Relaxed structures: P63/mmc Mg(0001) on I4/mmm Ba2ZrS4(001)

15 cells of Mg(0001) on 5 of Ba2ZrS4(001), with [25-70] along [2-10]; the film is strained by −0.2% and −4.0% in the plane and +1.0% along its normal. The learned potential PET-MAD placed the film on the substrate, for up to three pairs of terminations. DFT then relaxed up to 6 Å on each side of the interface, with the rest of the substrate held and the rest of the film rigid, and the same atoms of each slab alone.

The interface (Ba30Mg75S60Zr15), relaxed in r2SCAN+rVV10:
180
Lattice="4.9585 9.917 0 -9.917 4.9585 0 0 0 48" pbc="T T F"
S -4.964 4.953 6.803
S -0.006 4.953 6.803
S -4.964 9.911 6.803
S -0.006 9.911 6.803
S 4.952 9.911 6.803
Ba -2.472 2.478 7.237
Ba -7.431 7.436 7.237
Ba -2.472 7.436 7.237
Ba 2.486 7.436 7.237
Ba -2.472 12.395 7.237
Zr -9.914 4.956 9.341
Zr -4.955 4.956 9.341
Zr 0.003 4.956 9.341
Zr -4.955 9.915 9.341
Zr 0.003 9.915 9.341
S -4.952 2.477 9.377
S 0.006 2.477 9.377
S -7.437 4.956 9.376
S -2.478 4.956 9.376
S -4.952 7.435 9.377
S 0.006 7.435 9.377
S -7.437 9.915 9.376
S -2.478 9.915 9.376
S 2.48 9.915 9.376
S -4.952 12.393 9.377
Ba -2.479 2.479 11.612
Ba -7.438 7.438 11.612
Ba -2.479 7.438 11.612
Ba 2.479 7.438 11.612
Ba -2.479 12.396 11.612
S 0 0 11.955
S -4.958 4.958 11.955
S 0 4.958 11.955
S -4.958 9.917 11.955
S 0 9.917 11.955
S -2.479 2.479 14.678
S -7.438 7.438 14.678
S -2.479 7.438 14.678
S 2.479 7.438 14.678
S -2.479 12.396 14.678
Ba 0 0 15.021
Ba -4.958 4.958 15.021
Ba 0 4.958 15.021
Ba -4.958 9.917 15.021
Ba 0 9.917 15.021
S -4.958 2.479 17.258
Zr -2.479 2.479 17.258
S 0 2.479 17.258
S -7.438 4.958 17.258
S -2.479 4.958 17.258
S 2.479 4.958 17.258
Zr -7.438 7.438 17.258
S -4.959 7.438 17.258
Zr -2.479 7.438 17.258
S 0 7.438 17.258
Zr 2.479 7.438 17.258
S -2.479 9.917 17.258
S 2.479 9.917 17.258
S -4.958 12.396 17.258
Zr -2.479 12.396 17.258
Ba 0 0 19.494
Ba -4.958 4.958 19.494
Ba 0 4.958 19.494
Ba -4.958 9.917 19.494
Ba 0 9.917 19.494
S -2.479 2.479 19.837
S -7.438 7.438 19.837
S -2.479 7.438 19.837
S 2.479 7.438 19.837
S -2.479 12.396 19.837
S 0 0 22.56
S -4.958 4.958 22.56
S 0 4.958 22.56
S -4.958 9.917 22.56
S 0 9.917 22.56
Ba -2.479 2.479 22.903
Ba -7.438 7.438 22.903
Ba -2.479 7.438 22.903
Ba 2.479 7.438 22.903
Ba -2.479 12.396 22.903
Zr 0.004 0.005 24.937
S -4.936 2.474 25.108
Zr -4.971 4.954 25.104
S -2.489 4.965 25.096
Zr -0.008 4.956 25.085
S 2.478 4.96 25.149
S -4.976 7.433 25.098
S 0.008 7.44 25.108
Zr -4.952 9.918 25.104
S -2.465 9.911 25.079
Zr 0.026 9.92 25.1
S 0.03 2.451 25.254
S -7.486 4.924 25.331
S 2.534 9.929 25.376
S -4.987 12.44 25.378
Ba -2.5 7.436 27.175
Ba -2.371 12.201 27.233
Ba -2.459 2.643 27.28
Ba 2.295 7.317 27.295
Ba -7.323 7.497 27.297
S -4.912 4.922 27.731
S -0.062 5.047 27.728
S -4.898 9.79 27.713
S -0.079 9.923 27.749
S 0.111 0.905 28.814
Mg -5.426 4.131 30.08
Mg -0.528 5.601 30.149
Mg -4.485 9.352 30.139
Mg 0.414 10.849 30.079
Mg -8.404 4.651 30.55
Mg 0.446 2.688 30.571
Mg 3.374 10.241 30.602
Mg 2.435 4.965 30.834
Mg -3.455 6.341 30.819
Mg -1.526 8.626 30.761
Mg -5.472 12.233 30.795
Mg -2.639 3.308 30.942
Mg -6.409 7.054 30.933
Mg 1.454 7.912 30.891
Mg -2.476 11.656 30.882
Mg -0.677 3.966 33.224
Mg -0.618 12.23 33.222
Mg 0.312 0.951 33.304
Mg -6.632 5.215 33.281
Mg 0.282 9.279 33.31
Mg -5.633 10.497 33.296
Mg -2.64 1.597 33.393
Mg -3.676 4.64 33.416
Mg 1.296 6.239 33.416
Mg -1.646 6.908 33.357
Mg -4.638 7.605 33.369
Mg -7.655 8.206 33.439
Mg 3.278 8.559 33.373
Mg -2.678 9.891 33.384
Mg -3.672 12.868 33.394
Mg 0.563 2.703 35.966
Mg -2.412 3.364 35.966
Mg -5.387 4.025 35.966
Mg -8.362 4.686 35.966
Mg -0.429 5.678 35.966
Mg -3.404 6.339 35.966
Mg -6.379 7 35.966
Mg 1.555 7.992 35.966
Mg -1.42 8.653 35.966
Mg -4.396 9.314 35.966
Mg -7.371 9.975 35.966
Mg 3.538 10.306 35.966
Mg 0.563 10.967 35.966
Mg -2.412 11.628 35.966
Mg -5.387 12.289 35.966
Mg 0.287 0.957 38.584
Mg -2.688 1.618 38.584
Mg -0.704 3.932 38.584
Mg -3.68 4.593 38.584
Mg -6.655 5.254 38.584
Mg 1.279 6.246 38.584
Mg -1.696 6.907 38.584
Mg -4.671 7.568 38.584
Mg -7.646 8.229 38.584
Mg 3.262 8.56 38.584
Mg 0.287 9.221 38.584
Mg -2.688 9.882 38.584
Mg -5.663 10.543 38.584
Mg -0.704 12.196 38.584
Mg -3.679 12.857 38.584
Mg 0.562 2.703 41.225
Mg -2.413 3.364 41.225
Mg -5.388 4.025 41.225
Mg -8.363 4.686 41.225
Mg -0.43 5.678 41.225
Mg -3.405 6.339 41.225
Mg -6.38 7 41.225
Mg 1.554 7.992 41.225
Mg -1.421 8.653 41.225
Mg -4.396 9.314 41.225
Mg -7.372 9.975 41.225
Mg 3.537 10.306 41.225
Mg 0.562 10.967 41.225
Mg -2.413 11.628 41.225
Mg -5.388 12.289 41.225

The strained slab of P63/mmc Mg(0001) alone (Mg75), relaxed in r2SCAN+rVV10:
75
Lattice="4.9585 9.917 0 -9.917 4.9585 0 0 0 24" pbc="T T F"
Mg 0.557 2.69 6.749
Mg -8.367 4.673 6.748
Mg -3.407 6.325 6.745
Mg -6.384 6.985 6.749
Mg 1.551 7.98 6.749
Mg -4.399 9.3 6.741
Mg -7.373 9.96 6.744
Mg 3.534 10.292 6.749
Mg 0.557 10.954 6.749
Mg -2.417 11.613 6.748
Mg -5.391 12.276 6.749
Mg -2.418 3.352 6.753
Mg -5.393 4.012 6.751
Mg -0.431 5.664 6.751
Mg -1.424 8.638 6.754
Mg 0.314 0.955 9.389
Mg -2.661 1.614 9.387
Mg -0.679 3.931 9.389
Mg -3.654 4.591 9.39
Mg -6.627 5.255 9.389
Mg 1.308 6.242 9.386
Mg -1.669 6.904 9.389
Mg -4.643 7.566 9.383
Mg -7.62 8.229 9.388
Mg 3.29 8.557 9.389
Mg 0.313 9.218 9.389
Mg -2.664 9.88 9.391
Mg -5.631 10.54 9.384
Mg -0.677 12.194 9.389
Mg -3.65 12.857 9.387
Mg 0.566 2.69 12
Mg -2.41 3.351 12
Mg -5.385 4.012 12
Mg -8.36 4.673 12
Mg -0.426 5.665 12
Mg -3.401 6.326 12
Mg -6.376 6.987 12
Mg 1.557 7.979 12
Mg -1.418 8.64 12
Mg -4.393 9.301 12
Mg -7.368 9.962 12
Mg 3.541 10.293 12
Mg 0.565 10.954 12
Mg -2.41 11.615 12
Mg -5.385 12.276 12
Mg 0.29 0.944 14.618
Mg -2.685 1.605 14.618
Mg -0.702 3.919 14.618
Mg -3.677 4.58 14.618
Mg -6.652 5.241 14.618
Mg 1.282 6.233 14.618
Mg -1.694 6.894 14.618
Mg -4.669 7.555 14.618
Mg -7.644 8.216 14.618
Mg 3.265 8.547 14.618
Mg 0.29 9.208 14.618
Mg -2.685 9.869 14.618
Mg -5.66 10.53 14.618
Mg -0.702 12.183 14.618
Mg -3.677 12.844 14.618
Mg 0.565 2.69 17.259
Mg -2.41 3.351 17.259
Mg -5.386 4.012 17.259
Mg -8.361 4.673 17.259
Mg -0.427 5.665 17.259
Mg -3.402 6.326 17.259
Mg -6.377 6.987 17.259
Mg 1.556 7.979 17.259
Mg -1.419 8.64 17.259
Mg -4.394 9.301 17.259
Mg -7.369 9.962 17.259
Mg 3.54 10.293 17.259
Mg 0.565 10.954 17.259
Mg -2.41 11.615 17.259
Mg -5.386 12.276 17.259
